Relaxed surfaces of SrRhSn4 (I4/mcm)

Miller indices refer to the conventional cell with roughly a = 6.8 Å, c = 12.9 Å. A slab's termination, or an adsorbate's site, needn't be the most stable one. Unless it was free, the lattice is the bulk crystal's, which may come from another functional.

A (001) slab (2 Rh, 8 Sn and 2 Sr atoms), relaxed in RPBE with the first 6 atoms held:
12
Lattice="6.7864 0 0 0 6.7864 0 0 0 20.3541" pbc="T T F"
Sn 2.297 1.097 6.455
Sn 5.69 2.297 6.455
Sn 1.097 4.49 6.455
Sn 4.49 5.69 6.455
Rh 0 0 7.726
Rh 3.393 3.393 7.726
Sn 4.469 1.076 8.988
Sn 1.076 2.318 8.988
Sn 5.711 4.469 8.988
Sn 2.318 5.711 8.988
Sr 0 0 11.222
Sr 3.393 3.393 11.222

A (001) slab (2 Rh, 8 Sn and 2 Sr atoms), relaxed in RPBE with the first 6 atoms held:
12
Lattice="6.7864 0 0 0 6.7864 0 0 0 20.3541" pbc="T T F"
Sr 0 0 6.605
Sr 3.393 3.393 6.605
Sn 4.493 1.1 8.853
Sn 1.1 2.294 8.853
Sn 5.687 4.493 8.853
Sn 2.294 5.687 8.853
Rh 0 0 10.11
Rh 3.393 3.393 10.11
Sn 2.295 1.099 11.395
Sn 5.688 2.295 11.395
Sn 1.099 4.492 11.395
Sn 4.492 5.688 11.395

A (001) slab with CO added as an adsorbate (1 C, 1 O, 2 Rh, 8 Sn and 2 Sr atoms), relaxed in RPBE with the first 6 atoms held:
14
Lattice="6.7864 0 0 0 6.7864 0 0 0 20.3541" pbc="T T F"
Sn 2.297 1.097 6.455
Sn 5.69 2.297 6.455
Sn 1.097 4.49 6.455
Sn 4.49 5.69 6.455
Rh 0 0 7.726
Rh 3.393 3.393 7.726
Sn 1.043 2.357 8.928
Sn 4.48 1.064 8.984
Sn 5.693 4.497 9.024
Sn 2.327 5.698 8.984
Sr 0.116 0.146 11.167
Sr 3.335 3.268 11.181
C 0.782 2.439 12.229
O 1.186 3.495 12.683

A (001) slab with CO2H added as an adsorbate (1 C, 1 H, 2 O, 2 Rh, 8 Sn and 2 Sr atoms), relaxed in RPBE with the first 6 atoms held:
16
Lattice="6.7864 0 0 0 6.7864 0 0 0 20.3541" pbc="T T F"
Sn 2.297 1.097 6.455
Sn 5.69 2.297 6.455
Sn 1.097 4.49 6.455
Sn 4.49 5.69 6.455
Rh 0 0 7.726
Rh 3.393 3.393 7.726
Sn 4.428 1.036 8.909
Sn 1.082 2.316 8.987
Sn 5.708 4.477 8.988
Sn 2.27 5.666 9.045
Sr 6.65 0.099 11.168
Sr 3.488 3.26 11.163
O 4.51 2.322 13.217
C 5.393 1.419 13.294
O 5.738 1.066 14.58
H 5.198 1.62 15.198

A (001) slab with CO2H added as an adsorbate (1 C, 1 H, 2 O, 2 Rh, 8 Sn and 2 Sr atoms), relaxed in RPBE with the first 6 atoms held:
16
Lattice="6.7864 0 0 0 6.7864 0 0 0 20.3541" pbc="T T F"
Sn 2.297 1.097 6.455
Sn 5.69 2.297 6.455
Sn 1.097 4.49 6.455
Sn 4.49 5.69 6.455
Rh 0 0 7.726
Rh 3.393 3.393 7.726
Sn 4.466 1.097 8.985
Sn 1.062 2.361 8.95
Sn 5.656 4.481 9.034
Sn 2.345 5.704 8.956
Sr 0.089 0.038 11.103
Sr 3.273 3.341 11.288
C 2.373 0.169 12.659
O 3.036 1.222 12.818
O 3.038 5.782 13.152
H 3.87 6.091 13.588
